Relaxed structures: Fm-3m ZrN(100) on P42/mnm MoO2(100)

9 cells of ZrN(100) on 7 of MoO2(100), with [011] along [013]; the film is strained by +1.9% and −3.3% in the plane and +0.4% along its normal. The learned potential PET-MAD placed the film on the substrate, for up to three pairs of terminations. DFT then relaxed up to 6 Å on each side of the interface, with the rest of the substrate held and the rest of the film rigid, and the same atoms of each slab alone.

The interface (35 Mo, 54 N, 70 O and 54 Zr atoms), relaxed in r2SCAN+rVV10:
213
Lattice="-8.1171 4.912 0 -2.7057 -9.8239 0 0 0 40.32" pbc="T T F"
O -9.476 -4.741 7.12
O -6.77 -4.74 7.12
O -4.064 -4.741 7.12
O -1.359 -4.741 7.12
O -6.77 0.171 7.12
O -4.064 0.171 7.12
O -1.359 0.171 7.12
Mo -2.71 -9.805 8.46
Mo -8.121 -4.893 8.46
Mo -5.415 -4.893 8.46
Mo -2.71 -4.893 8.46
Mo -8.121 0.019 8.46
Mo -5.415 0.019 8.46
Mo -2.71 0.019 8.46
O -6.766 -6.048 9.332
O -4.06 -6.048 9.332
O -9.471 -1.136 9.332
O -6.766 -1.136 9.332
O -4.06 -1.136 9.332
O -1.354 -1.136 9.332
O -6.766 3.776 9.332
O -2.705 -8.427 9.704
O -8.117 -3.515 9.704
O -5.411 -3.515 9.704
O -2.705 -3.515 9.704
O -8.116 1.397 9.704
O -5.411 1.397 9.704
O -2.705 1.397 9.704
Mo -4.059 -7.381 10.876
Mo -9.471 -2.469 10.876
Mo -6.765 -2.469 10.876
Mo -4.059 -2.469 10.876
Mo -1.354 -2.469 10.876
Mo -6.765 2.443 10.876
Mo -4.059 2.443 10.876
O -8.118 -6.293 11.88
O -5.412 -6.293 11.88
O -2.707 -6.293 11.88
O -8.118 -1.381 11.88
O -5.412 -1.381 11.88
O -2.707 -1.381 11.88
O -8.118 3.531 11.88
O -4.058 -8.756 12.201
O -9.47 -3.844 12.201
O -6.764 -3.844 12.201
O -4.058 -3.844 12.201
O -1.353 -3.844 12.201
O -6.764 1.068 12.201
O -4.058 1.068 12.201
Mo -8.117 -4.912 13.292
Mo -5.411 -4.912 13.292
Mo -2.706 -4.912 13.292
Mo -8.117 0 13.292
Mo -5.411 0 13.292
Mo -2.706 0 13.292
Mo 0 0 13.292
O -4.059 -5.966 14.389
O -6.765 -5.948 14.361
O -9.458 -1.053 14.369
O -6.792 -1.059 14.39
O -1.376 -1.054 14.395
O -4.035 -1.042 14.374
O -6.748 3.862 14.351
O -2.702 -3.558 14.647
O -5.389 1.385 14.603
O -2.691 -8.413 14.688
O -8.145 -3.545 14.659
O -5.415 -3.467 14.717
O -8.139 1.445 14.714
O -2.714 1.43 14.679
Mo -9.417 -2.434 15.712
Mo -3.938 -2.434 15.723
Mo -6.641 2.474 15.666
Mo -4.126 2.481 15.695
Mo -4.05 -7.352 15.754
Mo -6.888 -2.481 15.755
Mo -1.488 -2.49 15.773
O -5.423 -1.482 16.793
O -8.089 3.405 16.783
O -8.132 -6.319 16.871
O -5.404 -6.323 16.851
O -2.746 -6.335 16.895
O -8.112 -1.4 16.918
O -2.728 -1.403 16.999
O -6.731 1.037 17.045
O -4.056 -3.87 17.101
O -4.09 1.056 17.076
O -4.018 -8.797 17.189
O -9.478 -3.854 17.174
O -6.827 -3.858 17.232
O -1.389 -3.863 17.304
Mo -5.324 -4.903 18.135
Mo -7.961 -0.032 18.143
Mo -5.486 -0.012 18.055
Mo -2.75 0.05 18.13
Mo -8.008 4.774 18.08
Mo -8.247 -4.995 18.172
Mo -2.869 -4.969 18.204
O -6.822 3.47 19.3
O -4.241 -6.17 19.361
O -6.584 -1.176 19.378
O -9.415 -0.248 19.524
O -1.255 -0.163 19.5
O -4.193 0.496 19.5
O -6.832 -4.901 19.593
Zr -5.096 -5.957 21.199
Zr -6.945 2.826 21.204
Zr -6.086 -1.582 21.281
Zr -7.799 -4.351 21.486
Zr -1.547 -0.513 21.533
Zr -8.77 0.035 21.488
Zr -4.261 1.119 21.514
N -4.71 -8.107 21.637
Zr -2.443 -7.602 21.633
N -7.425 -6.569 21.641
N -5.551 -3.752 21.648
Zr -3.362 -3.237 21.619
N -1.081 -2.676 21.562
N -8.299 -2.178 21.61
N -6.511 0.617 21.607
N -2.932 -5.434 21.711
N -10.093 -4.862 21.66
N -3.799 -1.098 21.655
N -2.431 -7.614 23.773
N -5.157 -5.967 23.791
N -7.85 -4.332 23.759
N -3.334 -3.237 23.787
N -6.051 -1.596 23.779
N -1.546 -0.506 23.8
N -8.762 0.033 23.775
N -4.246 1.122 23.791
N -6.948 2.763 23.789
Zr -4.724 -8.133 23.881
Zr -7.411 -6.525 23.869
Zr -2.923 -5.425 23.903
Zr -10.09 -4.906 23.881
Zr -5.599 -3.791 23.875
Zr -1.047 -2.682 23.882
Zr -8.255 -2.138 23.877
Zr -3.832 -1.065 23.89
Zr -6.503 0.597 23.859
N -4.697 -8.152 26.158
Zr -2.442 -7.606 26.158
N -7.402 -6.515 26.158
Zr -5.147 -5.969 26.158
N -2.893 -5.423 26.158
N -10.108 -4.878 26.158
Zr -7.853 -4.332 26.158
N -5.598 -3.786 26.158
Zr -3.344 -3.24 26.158
N -1.089 -2.694 26.158
N -8.304 -2.149 26.158
Zr -6.049 -1.603 26.158
N -3.795 -1.057 26.158
Zr -1.54 -0.511 26.158
Zr -8.755 0.034 26.158
N -6.5 0.58 26.158
Zr -4.245 1.126 26.158
Zr -6.951 2.763 26.158
Zr -4.697 -8.152 28.459
N -2.442 -7.606 28.459
Zr -7.402 -6.515 28.459
N -5.147 -5.969 28.459
Zr -2.893 -5.423 28.459
Zr -10.108 -4.878 28.459
N -7.853 -4.332 28.459
Zr -5.598 -3.786 28.459
N -3.344 -3.24 28.459
Zr -1.089 -2.694 28.459
Zr -8.304 -2.149 28.459
N -6.049 -1.603 28.459
Zr -3.795 -1.057 28.459
N -1.54 -0.511 28.459
N -8.755 0.034 28.459
Zr -6.5 0.58 28.459
N -4.245 1.126 28.459
N -6.951 2.763 28.459
Zr -2.443 -7.607 30.74
Zr -5.148 -5.97 30.74
Zr -7.854 -4.333 30.74
Zr -3.345 -3.241 30.74
Zr -6.05 -1.604 30.74
Zr -1.541 -0.512 30.74
Zr -8.756 0.033 30.74
Zr -4.247 1.125 30.74
Zr -6.952 2.762 30.74
N -4.696 -8.153 30.773
N -7.401 -6.516 30.773
N -2.892 -5.425 30.773
N -10.107 -4.879 30.773
N -5.597 -3.787 30.773
N -1.088 -2.696 30.773
N -8.303 -2.15 30.773
N -3.794 -1.058 30.773
N -6.499 0.579 30.773
Zr -4.697 -8.153 32.932
Zr -7.403 -6.516 32.932
Zr -2.893 -5.424 32.932
Zr -10.108 -4.878 32.932
Zr -5.599 -3.787 32.932
Zr -1.089 -2.695 32.932
Zr -8.305 -2.149 32.932
Zr -3.795 -1.058 32.932
Zr -6.501 0.58 32.932
N -2.441 -7.607 33.138
N -5.146 -5.97 33.138
N -7.852 -4.332 33.138
N -3.342 -3.241 33.138
N -6.048 -1.603 33.138
N -1.539 -0.512 33.138
N -8.754 0.034 33.138
N -4.244 1.126 33.138
N -6.95 2.763 33.138

The strained slab of Fm-3m ZrN(100) alone (54 N and 54 Zr atoms), relaxed in r2SCAN+rVV10:
108
Lattice="-8.1171 4.912 0 -2.7057 -9.8239 0 0 0 25.6" pbc="T T F"
N -4.543 -7.814 7.012
N -7.249 -6.176 7.012
N -2.739 -5.085 7.012
N -9.954 -4.539 7.012
N -5.445 -3.447 7.012
N -0.936 -2.356 7.012
N -8.151 -1.81 7.012
N -3.641 -0.719 7.012
N -6.347 0.919 7.012
Zr -2.288 -7.268 7.181
Zr -4.994 -5.631 7.181
Zr -7.7 -3.993 7.181
Zr -3.191 -2.902 7.181
Zr -5.896 -1.264 7.181
Zr -1.386 -0.173 7.181
Zr -8.601 0.373 7.181
Zr -4.093 1.464 7.181
Zr -6.798 3.102 7.181
N -2.288 -7.268 9.345
N -4.995 -5.631 9.345
N -7.7 -3.993 9.345
N -3.19 -2.902 9.345
N -5.896 -1.264 9.345
N -1.387 -0.173 9.345
N -8.602 0.373 9.345
N -4.092 1.465 9.345
N -6.798 3.102 9.346
Zr -4.543 -7.814 9.385
Zr -7.249 -6.176 9.385
Zr -2.74 -5.085 9.385
Zr -9.955 -4.539 9.384
Zr -5.445 -3.447 9.385
Zr -0.935 -2.356 9.385
Zr -8.151 -1.81 9.385
Zr -3.642 -0.719 9.385
Zr -6.347 0.919 9.385
N -4.543 -7.814 11.651
Zr -2.288 -7.268 11.651
N -7.249 -6.176 11.651
Zr -4.994 -5.63 11.651
N -2.739 -5.085 11.651
N -9.954 -4.539 11.651
Zr -7.7 -3.993 11.651
N -5.445 -3.447 11.651
Zr -3.19 -2.902 11.651
N -0.935 -2.356 11.651
N -8.151 -1.81 11.651
Zr -5.896 -1.264 11.651
N -3.641 -0.719 11.651
Zr -1.386 -0.173 11.651
Zr -8.601 0.373 11.651
N -6.347 0.919 11.651
Zr -4.092 1.465 11.651
Zr -6.798 3.102 11.651
Zr -4.543 -7.814 13.952
N -2.288 -7.268 13.952
Zr -7.249 -6.176 13.952
N -4.994 -5.63 13.952
Zr -2.739 -5.085 13.952
Zr -9.954 -4.539 13.952
N -7.7 -3.993 13.952
Zr -5.445 -3.447 13.952
N -3.19 -2.902 13.952
Zr -0.935 -2.356 13.952
Zr -8.151 -1.81 13.952
N -5.896 -1.264 13.952
Zr -3.641 -0.719 13.952
N -1.386 -0.173 13.952
N -8.601 0.373 13.952
Zr -6.347 0.919 13.952
N -4.092 1.465 13.952
N -6.798 3.102 13.952
Zr -2.289 -7.269 16.233
Zr -4.995 -5.632 16.233
Zr -7.701 -3.994 16.233
Zr -3.191 -2.903 16.233
Zr -5.897 -1.265 16.233
Zr -1.387 -0.174 16.233
Zr -8.602 0.372 16.233
Zr -4.093 1.464 16.233
Zr -6.799 3.101 16.233
N -4.542 -7.815 16.266
N -7.248 -6.178 16.266
N -2.738 -5.086 16.266
N -9.954 -4.54 16.266
N -5.444 -3.449 16.266
N -0.934 -2.357 16.266
N -8.15 -1.811 16.266
N -3.64 -0.72 16.266
N -6.346 0.917 16.266
Zr -4.543 -7.814 18.425
Zr -7.249 -6.177 18.425
Zr -2.74 -5.085 18.425
Zr -9.955 -4.54 18.425
Zr -5.445 -3.448 18.425
Zr -0.936 -2.357 18.425
Zr -8.151 -1.811 18.425
Zr -3.642 -0.719 18.425
Zr -6.347 0.918 18.425
N -2.287 -7.268 18.631
N -4.993 -5.631 18.631
N -7.699 -3.994 18.631
N -3.189 -2.902 18.631
N -5.895 -1.265 18.631
N -1.385 -0.173 18.631
N -8.6 0.373 18.631
N -4.091 1.464 18.631
N -6.797 3.102 18.631
